Relaxed point defects in Tm2Si9B36C (Cm)

Each is one defect in a periodic cell, named by the atoms that it adds and removes. Nearby atoms may have rearranged, and its site needn't be the most stable one. Unless it was free, the lattice is the bulk crystal's, which may come from another functional.

One B vacancy (B71C2Si18Tm4, charge -1, atomic moments summing to 1.2 μB), loosely relaxed in r2SCAN:
95
Lattice="4.1016 5.0428 7.6877 -4.1016 5.0428 -7.6877 -8.3459 5.0428 7.6796" pbc="T T T"
B -4.676 5.91 -4.024
B -6.393 6.511 -3.891
B -3.783 7.184 -3.118
B -6.552 7.926 -2.866
B -5.349 6.643 -2.494
B -4.95 8.316 -2.288
Si -2.091 3.119 -1.858
Si -2.145 7.049 -1.942
Si -8.334 8.117 -1.895
Si -5.725 5.044 -1.242
B -4.215 9.189 -1.032
B -2.503 8.665 -0.71
Si -2.105 5.08 -0.572
Tm -6.191 7.584 -0.097
Tm -0.047 7.526 -0.005
Tm -0.005 2.468 0.107
B -4.806 10.08 0.408
Si -10.374 10.069 0.541
Si -4.177 5.065 0.554
B -3.734 8.625 0.601
B -2.047 9.171 0.955
Si -6.746 10.075 1.205
Si -0.509 5.022 1.262
B -3.494 10.072 1.574
Si -4.113 3.102 1.892
Si -4.114 7 1.875
Si -10.351 8.131 1.866
B -1.337 1.756 2.314
B -7.526 6.831 2.302
B -1.303 8.283 2.329
B -0.808 3.448 2.5
B -0.794 6.578 2.53
B -7.052 8.546 2.508
B -7.056 11.602 2.509
B 0.312 2.137 2.81
B -5.869 7.262 2.891
B 0.35 7.899 2.909
B -2.442 3.053 3.037
B -2.442 7.032 3.029
B -8.683 8.05 3.009
Si -3.54 10.08 3.515
B -6.763 5.909 3.683
B -0.563 9.224 3.696
B -8.474 6.495 3.772
B -2.295 8.61 3.804
B -1.519 5.871 4.038
B 0.217 6.425 4.004
B -6.055 8.766 3.975
B -7.81 9.217 4.01
B -7.816 10.915 4.015
B -6.047 11.378 3.967
B -1.56 4.174 4.052
C -5.163 10.075 4.343
C 1.267 5.382 4.466
B -5.866 7.117 4.665
B 0.35 8.062 4.691
B -5.875 13.03 4.663
B -2.442 7.184 4.82
B -8.68 7.908 4.803
B -8.683 12.23 4.81
B -7.488 6.605 5.191
B -1.279 8.519 5.209
B -0.825 6.84 5.405
B -7.054 8.301 5.383
B -7.065 11.839 5.381
Si -4.218 6.971 5.804
B -4.993 10.069 5.949
B 1.266 5.113 5.989
Si -7.84 5.035 6.451
B -0.126 5.982 6.726
B -6.358 9.152 6.692
B -6.358 10.979 6.702
B 1.584 6.528 7.044
B -4.642 8.622 6.988
B -4.646 11.52 6.99
Si -4.226 5.024 7.121
B 2.643 5.067 7.221
B -3.591 10.076 7.185
Tm -2.109 7.574 7.691
B -6.932 10.069 8.1
B 0.354 6.509 8.336
B -5.863 8.606 8.303
B -5.865 11.538 8.306
B -4.169 9.166 8.635
B -4.16 10.993 8.64
B 2.036 5.951 8.671
B -5.608 10.077 9.243
Si -6.248 6.965 9.566
B -3.433 8.273 10.011
B -1.777 7.854 10.584
B -4.59 7.039 10.71
Si -5.635 10.059 11.174
B -2.67 9.198 11.375
B -4.408 8.601 11.49
B -3.392 8.491 12.892

One B vacancy (B71C2Si18Tm4, charge -3), loosely relaxed in r2SCAN:
95
Lattice="4.1016 5.0428 7.6877 -4.1016 5.0428 -7.6877 -8.3459 5.0428 7.6796" pbc="T T T"
B -4.633 5.935 -3.987
B -6.351 6.508 -3.899
B -3.734 7.149 -3.094
B -6.543 7.926 -2.873
B -5.331 6.623 -2.498
B -4.916 8.324 -2.301
Si -2.082 3.097 -1.855
Si -2.143 6.996 -1.903
Si -8.318 8.118 -1.908
Si -5.719 5.054 -1.265
B -4.226 9.183 -0.997
B -2.514 8.647 -0.697
Si -2.09 5.059 -0.534
Tm -6.19 7.585 -0.136
Tm -0.074 7.532 -0.004
Tm 0.06 2.412 0.294
B -4.809 10.085 0.416
Si -4.181 5.045 0.552
B -3.739 8.628 0.619
Si -10.367 10.108 0.553
B -2.05 9.181 0.959
Si -0.525 5.03 1.238
Si -6.752 10.082 1.191
B -3.491 10.085 1.574
Si -4.114 3.098 1.887
Si -4.129 7.005 1.876
Si -10.35 8.155 1.851
B -1.309 1.806 2.34
B -7.533 6.844 2.307
B -1.305 8.289 2.336
B -0.803 3.481 2.533
B -0.817 6.574 2.521
B -7.056 8.56 2.508
B -7.06 11.609 2.505
B -5.88 7.27 2.895
B 0.347 7.883 2.911
B -2.45 3.031 3.02
B -2.46 7.052 3.027
B -8.686 8.062 3.009
Si -3.523 10.093 3.518
B -6.78 5.922 3.687
B -0.558 9.232 3.707
B -8.499 6.506 3.782
B -2.295 8.614 3.808
B 0.188 3.748 3.994
B -1.56 4.192 4.008
B -1.577 5.885 4.022
B 0.193 6.37 3.981
B -6.059 8.775 3.977
B -7.811 9.227 4.014
B -7.819 10.928 4.015
B -6.049 11.386 3.96
C -5.158 10.086 4.34
C 1.076 5.085 4.368
B -5.873 7.127 4.67
B 0.358 8.019 4.682
B -5.874 13.037 4.659
B -2.455 7.188 4.814
B -8.684 7.92 4.805
B -8.683 12.239 4.819
B -7.495 6.616 5.196
B -1.271 8.496 5.209
B -0.835 6.812 5.388
B -7.055 8.311 5.389
B -7.061 11.847 5.38
Si -4.22 6.972 5.813
B -4.984 10.08 5.948
B 1.248 5.064 5.964
Si -7.825 5.045 6.463
B -0.128 5.959 6.713
B -6.35 9.156 6.693
B -6.352 10.984 6.703
B 1.587 6.502 7.013
B -4.627 8.639 6.979
B -4.636 11.526 6.986
Si -4.22 5.008 7.121
B 2.638 5.056 7.215
B -3.578 10.084 7.182
Tm -2.109 7.608 7.691
B -6.921 10.07 8.103
B 0.358 6.51 8.315
B -5.837 8.597 8.295
B -5.858 11.543 8.307
B -4.168 9.166 8.629
B -4.158 10.997 8.643
B 2.039 5.968 8.679
B -5.597 10.076 9.249
Si -6.28 6.99 9.594
B -3.439 8.273 10.01
B -1.785 7.861 10.576
B -4.605 7.042 10.705
Si -5.66 10.079 11.195
B -2.681 9.205 11.372
B -4.418 8.611 11.49
B -3.391 8.501 12.895

One B vacancy (B71C2Si18Tm4, charge +2, atomic moments summing to 0.6 μB), loosely relaxed in r2SCAN:
95
Lattice="4.1016 5.0428 7.6877 -4.1016 5.0428 -7.6877 -8.3459 5.0428 7.6796" pbc="T T T"
B -4.695 5.893 -4.027
B -6.397 6.487 -3.895
B -3.777 7.123 -3.116
B -6.57 7.889 -2.872
B -5.364 6.631 -2.499
B -4.98 8.323 -2.275
Si -2.098 3.143 -1.853
Si -2.12 7.068 -1.937
Si -8.341 8.129 -1.889
Si -5.716 5.042 -1.237
B -4.211 9.207 -1.044
B -2.495 8.673 -0.718
Si -2.132 5.082 -0.534
Tm -6.234 7.542 0.044
B -4.811 10.086 0.402
Si -4.192 5.063 0.563
B -3.735 8.624 0.588
Si -10.376 10.077 0.551
B -2.046 9.171 0.953
Si -6.752 10.075 1.207
Si -0.476 5.024 1.268
B -3.493 10.079 1.563
Si -4.125 3.107 1.88
Si -4.108 6.997 1.883
Si -10.352 8.142 1.866
B -1.348 1.74 2.316
B -7.548 6.826 2.31
B -1.302 8.282 2.323
B -0.82 3.434 2.494
B -0.782 6.578 2.525
B -7.07 8.547 2.516
B -7.053 11.605 2.51
B 0.311 2.104 2.805
B -5.887 7.26 2.893
B 0.354 7.896 2.895
B -2.447 3.018 3.027
B -2.434 7.025 3.026
B -8.706 8.062 3.019
Si -3.561 10.06 3.505
B -6.774 5.898 3.687
B -0.552 9.209 3.69
B -8.492 6.522 3.798
B -2.281 8.611 3.803
B -1.494 5.876 4.046
B 0.227 6.442 4
B -6.062 8.763 3.974
B -7.817 9.225 4.015
B -7.817 10.916 4.017
B -6.044 11.378 3.965
B -1.629 4.184 4.064
C -5.167 10.07 4.341
C 1.325 5.433 4.469
B -5.871 7.113 4.664
B 0.359 8.063 4.696
B -5.87 13.032 4.664
B -2.438 7.184 4.827
B -8.687 7.924 4.819
B -8.677 12.227 4.812
B -7.494 6.606 5.2
B -1.273 8.518 5.213
B -0.816 6.847 5.41
B -7.052 8.304 5.381
B -7.06 11.839 5.38
Si -4.22 6.97 5.8
B -4.986 10.071 5.944
B 1.281 5.127 6
Si -7.837 5.029 6.45
B -0.123 5.993 6.726
B -6.352 9.159 6.689
B -6.353 10.983 6.695
B 1.585 6.545 7.04
B -4.633 8.625 6.986
B -4.639 11.524 6.985
Si -4.232 5.032 7.132
B 2.652 5.065 7.218
B -3.586 10.084 7.181
Tm -8.305 7.525 7.66
Tm -2.156 7.556 7.695
Tm -8.343 12.577 7.66
B -6.928 10.077 8.09
B 0.352 6.513 8.336
B -5.858 8.612 8.3
B -5.861 11.554 8.296
B -4.163 9.17 8.635
B -4.163 10.995 8.637
B 2.042 5.948 8.657
B -5.603 10.095 9.223
Si -6.235 6.985 9.561
B -3.426 8.278 10.011
B -1.77 7.854 10.588
B -4.587 7.04 10.711
Si -5.653 9.995 11.14
B -2.663 9.199 11.377
B -4.384 8.595 11.5
B -3.381 8.492 12.897

One B vacancy (B71C2Si18Tm4, charge -2, atomic moments summing to 0.5 μB), loosely relaxed in r2SCAN:
95
Lattice="4.1016 5.0428 7.6877 -4.1016 5.0428 -7.6877 -8.3459 5.0428 7.6796" pbc="T T T"
B -4.622 5.913 -4.004
B -6.339 6.498 -3.914
B -3.707 7.129 -3.118
B -6.526 7.92 -2.888
B -5.316 6.611 -2.516
B -4.895 8.306 -2.319
Si -2.096 3.098 -1.862
Si -2.136 6.994 -1.909
Si -8.307 8.12 -1.911
Si -5.72 5.044 -1.268
B -4.225 9.17 -1.004
B -2.518 8.636 -0.698
Si -2.105 5.069 -0.537
Tm -6.168 7.563 -0.122
Tm -0.08 7.532 -0.005
Tm -0.069 2.483 0.178
B -4.815 10.075 0.411
Si -4.176 5.036 0.545
B -3.743 8.62 0.617
Si -10.41 10.097 0.58
B -2.054 9.173 0.958
Si -0.522 5.035 1.243
Si -6.754 10.081 1.204
B -3.497 10.078 1.573
Si -4.108 3.09 1.888
Si -4.132 6.997 1.88
Si -10.359 8.138 1.872
B -1.281 1.784 2.313
B -7.534 6.851 2.315
B -1.313 8.279 2.336
B -0.768 3.468 2.509
B -0.826 6.569 2.523
B -7.056 8.565 2.516
B -7.058 11.614 2.513
B -5.881 7.276 2.901
B 0.339 7.869 2.912
B -2.423 3.018 2.998
B -2.467 7.042 3.03
B -8.686 8.071 3.019
Si -3.522 10.089 3.517
B -6.778 5.929 3.694
B -0.561 9.217 3.703
B -8.497 6.515 3.79
B -2.302 8.604 3.81
B 0.218 3.743 3.974
B -1.543 4.178 3.991
B -1.58 5.872 4.02
B 0.189 6.36 3.981
B -6.055 8.783 3.983
B -7.811 9.236 4.021
B -7.812 10.935 4.026
B -6.042 11.393 3.968
C -5.154 10.092 4.347
C 1.079 5.082 4.367
B -5.875 7.135 4.676
B 0.347 8.006 4.679
B -5.865 13.047 4.661
B -2.461 7.175 4.818
B -8.681 7.928 4.811
B -8.672 12.248 4.832
B -7.494 6.625 5.204
B -1.277 8.486 5.209
B -0.841 6.801 5.387
B -7.057 8.32 5.395
B -7.05 11.859 5.386
Si -4.23 6.978 5.819
B 1.245 5.054 5.96
B -4.985 10.081 5.955
Si -7.847 5.048 6.462
B -0.134 5.948 6.709
B -6.358 9.17 6.701
B -6.346 10.998 6.707
B 1.577 6.491 7.011
B -4.641 8.636 6.995
B -4.631 11.533 6.991
Si -4.244 5.028 7.136
B 2.629 5.046 7.208
B -3.583 10.081 7.192
Tm -2.108 7.596 7.697
B -6.926 10.096 8.106
B 0.35 6.5 8.313
B -5.866 8.636 8.317
B -5.853 11.559 8.308
B -4.172 9.178 8.643
B -4.155 11.007 8.648
B 2.038 5.956 8.669
B -5.6 10.099 9.26
Si -6.225 7.002 9.568
B -3.437 8.284 10.019
B -1.78 7.866 10.579
B -4.593 7.061 10.734
Si -5.656 10.092 11.204
B -2.672 9.215 11.378
B -4.41 8.628 11.503
B -3.378 8.512 12.901

One C vacancy (B72CSi18Tm4, charge +2), loosely relaxed in r2SCAN:
95
Lattice="4.1016 5.0428 7.6877 -4.1016 5.0428 -7.6877 -8.3459 5.0428 7.6796" pbc="T T T"
B -4.7 5.912 -3.985
B -6.44 6.505 -3.869
B -3.761 7.114 -3.012
B -6.569 7.936 -2.857
B -5.395 6.614 -2.476
B -4.934 8.313 -2.292
Si -2.092 3.107 -1.889
Si -2.087 6.973 -1.883
Si -8.312 8.164 -1.882
Si -5.69 5.043 -1.218
B -4.235 9.172 -0.973
B -2.52 8.635 -0.669
Si -2.084 5.044 -0.554
Tm -0.007 2.518 0.012
Tm -6.209 7.558 -0.008
Tm -0.015 7.571 0.017
B -4.824 10.087 0.431
Si -4.133 5.05 0.532
Si -10.407 10.083 0.57
B -3.757 8.624 0.656
B -2.069 9.182 0.995
Si -0.516 5.044 1.204
Si -6.745 10.084 1.193
B -3.53 10.09 1.625
Si -4.118 3.133 1.859
Si -4.116 6.97 1.873
Si -10.352 8.144 1.877
B -1.355 1.788 2.34
B -7.551 6.823 2.313
B -1.346 8.301 2.345
B -0.854 3.509 2.523
B -0.85 6.582 2.521
B -7.03 8.528 2.463
B -7.025 11.644 2.458
B -5.879 7.185 2.847
B 0.317 2.213 2.903
B 0.32 7.876 2.904
B -2.498 3.027 3.035
B -2.497 7.061 3.042
B -8.668 8.08 3.015
B -6.791 5.9 3.681
B -0.597 9.224 3.698
B -8.494 6.524 3.797
B -2.353 8.627 3.827
Si -4.048 10.102 3.793
B -5.983 11.553 3.84
B -6.013 8.61 3.86
B 0.157 3.732 3.987
B -1.598 4.194 4.025
B -1.605 5.892 4.03
B 0.165 6.357 3.98
B -7.698 9.239 3.978
B -7.696 10.927 3.98
C 1.06 5.049 4.355
B -5.828 7.067 4.643
B -5.826 13.099 4.633
B 0.337 8.018 4.673
B -2.474 7.193 4.832
B -8.624 7.956 4.809
B -8.623 12.211 4.808
B -7.467 6.625 5.191
B -1.298 8.517 5.216
B -6.949 8.329 5.336
B -6.954 11.839 5.329
B -0.845 6.82 5.394
Si -4.21 6.952 5.818
B 1.23 5.042 5.974
B -4.798 10.078 6.054
Si -7.835 5.039 6.451
B -6.252 9.18 6.628
B -6.251 10.984 6.635
B -0.133 5.956 6.722
B 1.58 6.495 7.02
B -4.576 8.615 7.006
B -4.574 11.545 7.001
Si -4.247 5.033 7.149
B 2.626 5.045 7.225
B -3.515 10.084 7.26
Tm -2.108 7.57 7.681
B -6.893 10.084 8.048
B 0.347 6.515 8.345
B -5.842 8.623 8.291
B -5.841 11.551 8.286
B 2.034 5.955 8.693
B -4.155 9.175 8.663
B -4.155 10.997 8.669
B -5.6 10.089 9.238
Si -6.246 6.99 9.575
B -3.437 8.303 10
B -1.773 7.949 10.529
B -4.561 7.044 10.705
Si -5.657 10.082 11.201
B -2.681 9.23 11.364
B -4.401 8.604 11.493
B -3.36 8.496 12.883

One C vacancy (B72CSi18Tm4, charge +1, atomic moments summing to 0.6 μB), loosely relaxed in r2SCAN:
95
Lattice="4.1016 5.0428 7.6877 -4.1016 5.0428 -7.6877 -8.3459 5.0428 7.6796" pbc="T T T"
B -4.707 5.917 -3.98
B -6.465 6.485 -3.848
B -3.761 7.118 -3.011
B -6.567 7.935 -2.852
B -5.394 6.619 -2.473
B -4.934 8.316 -2.292
Si -2.088 3.108 -1.887
Si -2.082 6.972 -1.88
Si -8.313 8.164 -1.871
Si -5.694 5.048 -1.212
B -4.236 9.171 -0.977
B -2.523 8.635 -0.675
Si -2.089 5.045 -0.555
Tm -6.221 7.557 0.003
Tm -0.001 7.57 0.005
B -4.823 10.079 0.43
Si -4.13 5.044 0.536
B -3.758 8.619 0.646
Si -10.401 10.086 0.555
B -2.075 9.178 0.991
Si -0.514 5.043 1.202
Si -6.744 10.081 1.195
B -3.541 10.066 1.646
Si -4.12 3.124 1.859
Si -4.124 6.967 1.862
Si -10.35 8.148 1.872
B -7.557 6.815 2.314
B -1.344 8.302 2.338
B -1.364 1.783 2.351
B -0.86 3.505 2.526
B -0.85 6.584 2.52
B -7.032 8.513 2.46
B -7.02 11.644 2.463
B -5.891 7.174 2.837
B 0.313 2.215 2.904
B 0.32 7.88 2.903
B -2.501 3.016 3.046
B -2.499 7.065 3.036
B -8.665 8.077 3.016
B -6.792 5.897 3.679
B -0.599 9.229 3.697
B -8.499 6.518 3.8
B -5.95 8.635 3.82
B -2.352 8.637 3.812
Si -4.136 10.089 3.824
B -5.959 11.543 3.844
B 0.153 3.737 3.989
B -1.603 4.195 4.027
B -1.608 5.896 4.027
B 0.163 6.36 3.978
B -7.682 9.233 3.967
B -7.686 10.922 3.978
C 1.056 5.053 4.354
B -5.826 7.073 4.625
B -5.827 13.1 4.636
B 0.335 8.021 4.672
B -2.478 7.203 4.825
B -8.611 7.959 4.806
B -8.617 12.204 4.809
B -7.457 6.632 5.187
B -1.303 8.524 5.213
B -6.929 8.333 5.316
B -6.948 11.84 5.332
B -0.849 6.825 5.392
Si -4.215 6.96 5.82
B 1.224 5.044 5.972
B -4.765 10.102 6.025
Si -7.837 5.041 6.45
B -6.234 9.188 6.615
B -6.24 10.989 6.638
B -0.138 5.956 6.724
B 1.575 6.493 7.026
B -4.568 8.632 7.003
B -4.571 11.548 7.02
Si -4.232 5.035 7.166
B 2.622 5.047 7.226
B -3.516 10.092 7.273
Tm -8.339 7.562 7.677
Tm -2.12 7.57 7.69
B -6.887 10.082 8.042
B -5.837 8.626 8.283
B -5.839 11.549 8.293
B 0.341 6.5 8.353
B 2.023 5.948 8.7
B -4.153 9.175 8.667
B -4.158 10.996 8.68
B -5.604 10.085 9.245
Si -6.244 6.989 9.571
B -3.438 8.302 10.005
B -1.776 7.948 10.534
B -4.558 7.041 10.707
Si -5.659 10.081 11.204
B -2.685 9.228 11.367
B -4.406 8.602 11.497
B -3.361 8.494 12.883

One interstitial Tm atom (B72C2Si18Tm5, charge +3), loosely relaxed in r2SCAN:
97
Lattice="4.1016 5.0428 7.6877 -4.1016 5.0428 -7.6877 -8.3459 5.0428 7.6796" pbc="T T T"
B -4.672 5.921 -4.005
B -6.399 6.508 -3.904
B -3.761 7.131 -3.026
B -6.572 7.928 -2.879
B -5.375 6.623 -2.496
B -4.938 8.32 -2.306
Si -2.114 3.093 -1.901
Si -2.112 6.984 -1.891
Si -8.356 8.088 -1.837
Si -5.744 5.04 -1.257
B -4.238 9.175 -1.009
B -2.516 8.636 -0.718
Si -2.102 5.04 -0.571
Tm -0.013 2.517 -0.008
Tm -6.231 7.555 -0.013
Tm -0.018 7.566 -0.005
B -4.808 10.085 0.401
Si -4.164 5.047 0.531
B -3.727 8.652 0.591
Si -10.443 10.094 0.565
B -2.04 9.179 0.936
Si -0.529 5.044 1.198
Si -6.735 10.085 1.197
B -3.48 10.091 1.557
Si -4.111 3.039 1.804
Si -4.104 7.059 1.812
Si -10.356 8.134 1.864
B -1.323 1.798 2.304
B -7.544 6.842 2.299
B -1.312 8.291 2.308
B -0.836 3.519 2.498
B -0.829 6.571 2.494
B -7.06 8.558 2.498
B -7.057 11.61 2.494
B 0.329 2.23 2.887
B -5.875 7.266 2.878
B 0.334 7.863 2.886
B -2.46 3.02 3.009
B -2.46 7.063 3.013
B -8.688 8.067 3.003
Si -3.542 10.084 3.499
B -6.79 5.934 3.68
B -0.566 9.213 3.679
Tm -4.194 5.039 3.829
B -8.514 6.504 3.778
B -2.306 8.623 3.793
B 0.172 3.744 3.966
B -1.591 4.184 4.004
B -1.592 5.901 4.005
B 0.185 6.346 3.954
B -6.049 8.787 3.964
B -7.807 9.234 4
B -7.811 10.928 4.004
B -6.04 11.382 3.955
C 1.059 5.047 4.332
C -5.16 10.087 4.332
B -5.885 7.134 4.658
B 0.342 8.001 4.656
B -5.885 13.033 4.654
B -2.471 7.201 4.808
B -8.679 7.925 4.797
B -8.685 12.237 4.799
B -7.501 6.621 5.191
B -1.272 8.505 5.198
B -0.844 6.811 5.378
B -7.057 8.321 5.377
B -7.069 11.845 5.375
B 1.237 5.041 5.933
Si -4.247 7.028 5.86
B -4.998 10.081 5.936
Si -7.854 5.038 6.434
B -0.136 5.949 6.687
B -6.367 9.172 6.687
B -6.368 10.99 6.695
B 1.586 6.49 6.97
B -4.662 8.662 6.994
B -4.664 11.504 6.994
Si -4.266 5.035 7.15
B 2.634 5.044 7.171
B -3.593 10.086 7.181
Tm -2.134 7.571 7.679
B -6.938 10.083 8.097
B 0.375 6.483 8.278
B -5.875 8.623 8.303
B -5.873 11.55 8.303
B 2.062 5.957 8.631
B -4.172 9.178 8.632
B -4.17 10.996 8.639
B -5.613 10.087 9.247
Si -6.251 7.004 9.566
B -3.436 8.281 9.992
B -1.773 7.859 10.566
B -4.588 7.052 10.696
Si -5.665 10.081 11.183
B -2.687 9.191 11.367
B -4.425 8.618 11.477
B -3.402 8.5 12.885

One interstitial Si atom (B72C2Si19Tm4, charge +2), loosely relaxed in r2SCAN:
97
Lattice="4.1016 5.0428 7.6877 -4.1016 5.0428 -7.6877 -8.3459 5.0428 7.6796" pbc="T T T"
B -4.649 5.916 -3.985
B -6.384 6.503 -3.883
B -3.745 7.127 -3.002
B -6.546 7.906 -2.846
B -5.356 6.614 -2.474
B -4.918 8.31 -2.273
Si -2.101 3.09 -1.87
Si -2.101 6.979 -1.865
Si -8.345 8.158 -1.869
Si -5.724 5.04 -1.23
B -4.225 9.165 -0.969
B -2.507 8.628 -0.684
Si -2.122 5.033 -0.553
Tm -6.269 7.552 0.044
B -4.797 10.078 0.441
Si -4.165 5.04 0.556
B -3.717 8.625 0.638
Si -10.424 10.085 0.572
B -2.028 9.171 0.963
Si -0.518 5.039 1.204
Si -6.733 10.085 1.234
B -3.463 10.082 1.584
Si -4.134 3.093 1.881
Si -4.138 6.985 1.889
Si -10.342 8.137 1.879
B -1.3 1.795 2.322
B -7.541 6.842 2.33
B -1.289 8.285 2.326
B -0.814 3.516 2.512
B -0.803 6.566 2.508
B -7.058 8.558 2.527
B -7.055 11.612 2.523
B 0.347 2.227 2.905
B -5.887 7.269 2.911
B 0.352 7.859 2.904
B -2.441 3.013 3.022
B -2.434 7.059 3.026
B -8.689 8.073 3.03
Si -3.536 10.079 3.526
B -6.782 5.919 3.703
B -0.546 9.209 3.701
B -8.507 6.512 3.802
B -2.295 8.615 3.815
Si -3.55 5.109 3.89
B 0.2 3.741 3.99
B -1.559 4.156 4.026
B -1.544 5.919 4.03
B 0.22 6.344 3.978
B -6.049 8.783 3.986
B -7.812 9.237 4.024
B -7.814 10.927 4.027
B -6.038 11.388 3.974
C -5.155 10.088 4.35
C 1.076 5.042 4.363
B -5.88 7.131 4.678
B 0.358 7.998 4.682
B -5.879 13.038 4.67
B -2.446 7.207 4.846
B -8.675 7.929 4.822
B -8.679 12.234 4.822
B -7.49 6.623 5.205
B -1.252 8.506 5.223
B -0.821 6.81 5.414
B -7.051 8.321 5.392
B -7.057 11.849 5.387
Si -4.249 6.967 5.84
B 1.248 5.035 5.971
B -4.983 10.083 5.95
Si -7.841 5.038 6.445
B -0.123 5.945 6.729
B -6.348 9.171 6.697
B -6.348 10.995 6.707
B 1.593 6.486 7.006
B -4.636 8.647 6.996
B -4.637 11.523 7.001
Si -4.251 5.037 7.189
B 2.646 5.038 7.2
B -3.582 10.087 7.198
Tm -8.319 7.54 7.654
Tm -2.151 7.578 7.75
Tm -8.322 12.615 7.655
B -6.92 10.084 8.106
B 0.383 6.497 8.33
B -5.858 8.622 8.312
B -5.857 11.554 8.314
B -4.164 9.176 8.647
B 2.073 5.953 8.659
B -4.163 10.999 8.658
B -5.603 10.087 9.264
Si -6.239 7.002 9.574
B -3.433 8.283 10.023
B -1.782 7.862 10.593
B -4.587 7.048 10.723
Si -5.645 10.082 11.205
B -2.677 9.21 11.386
B -4.415 8.613 11.499
B -3.388 8.5 12.898

One interstitial Si atom (B72C2Si19Tm4, charge +4), loosely relaxed in r2SCAN:
97
Lattice="4.1016 5.0428 7.6877 -4.1016 5.0428 -7.6877 -8.3459 5.0428 7.6796" pbc="T T T"
B -4.66 5.921 -4.007
B -6.39 6.501 -3.898
B -3.746 7.125 -3.012
B -6.562 7.921 -2.853
B -5.374 6.629 -2.492
B -4.916 8.308 -2.275
Si -2.103 3.073 -1.882
Si -2.101 6.991 -1.868
Si -8.351 8.154 -1.891
Si -5.786 5.038 -1.287
B -4.226 9.169 -0.979
B -2.504 8.637 -0.7
Si -2.103 5.039 -0.566
Tm -6.362 7.61 -0.009
B -4.796 10.085 0.43
Si -4.226 5.052 0.517
B -3.711 8.635 0.621
Si -10.411 10.089 0.557
B -2.023 9.174 0.947
Si -0.453 5.042 1.162
Si -6.727 10.086 1.242
B -3.454 10.09 1.558
Si -4.176 3.047 1.858
Si -4.171 7.053 1.871
Si -10.332 8.144 1.872
B -1.3 1.799 2.3
Si -2.575 5.027 2.303
B -7.54 6.842 2.32
B -1.291 8.285 2.302
B -0.787 3.506 2.508
B -0.78 6.582 2.501
B -7.051 8.554 2.518
B -7.045 11.619 2.514
B 0.366 2.206 2.899
B -5.887 7.256 2.916
B 0.367 7.883 2.894
B -2.451 3.017 3.037
B -2.456 7.058 3.039
B -8.685 8.078 3.02
Si -3.546 10.081 3.514
B -6.784 5.917 3.693
B -0.557 9.21 3.671
B -8.513 6.518 3.791
B -2.303 8.624 3.798
B 0.198 3.741 3.981
B -1.56 4.166 4.046
B -1.566 5.908 4.044
B 0.21 6.342 3.964
B -6.044 8.781 3.979
B -7.803 9.237 4.013
B -7.807 10.929 4.017
B -6.033 11.394 3.968
C 1.067 5.045 4.349
C -5.155 10.089 4.337
B -5.876 7.123 4.671
B 0.354 8.002 4.665
B -5.877 13.05 4.668
B -2.464 7.199 4.837
B -8.67 7.939 4.81
B -8.675 12.229 4.81
B -7.492 6.63 5.189
B -1.273 8.49 5.202
B -0.823 6.812 5.406
B -7.046 8.322 5.382
B -7.055 11.849 5.378
Si -4.248 6.964 5.802
B -4.979 10.083 5.942
B 1.248 5.036 5.96
Si -7.832 5.04 6.405
B -0.124 5.951 6.716
B -6.345 9.164 6.688
B -6.345 11.002 6.697
B 1.598 6.483 6.988
B -4.641 8.63 6.989
B -4.638 11.534 6.99
Si -4.23 5.04 7.158
B 2.653 5.041 7.184
B -3.596 10.084 7.202
Tm -8.276 7.48 7.624
Tm -8.271 12.687 7.629
Tm -2.279 7.516 7.675
B -6.866 10.084 8.091
B 0.396 6.496 8.308
B -5.853 8.615 8.307
B -5.848 11.561 8.309
B 2.081 5.956 8.641
B -4.161 9.172 8.642
B -4.157 11.002 8.652
B -5.593 10.087 9.259
Si -6.229 6.994 9.568
B -3.432 8.285 10.012
B -1.784 7.878 10.605
B -4.582 7.043 10.712
Si -5.649 10.084 11.204
B -2.679 9.215 11.378
B -4.422 8.606 11.486
B -3.393 8.496 12.883
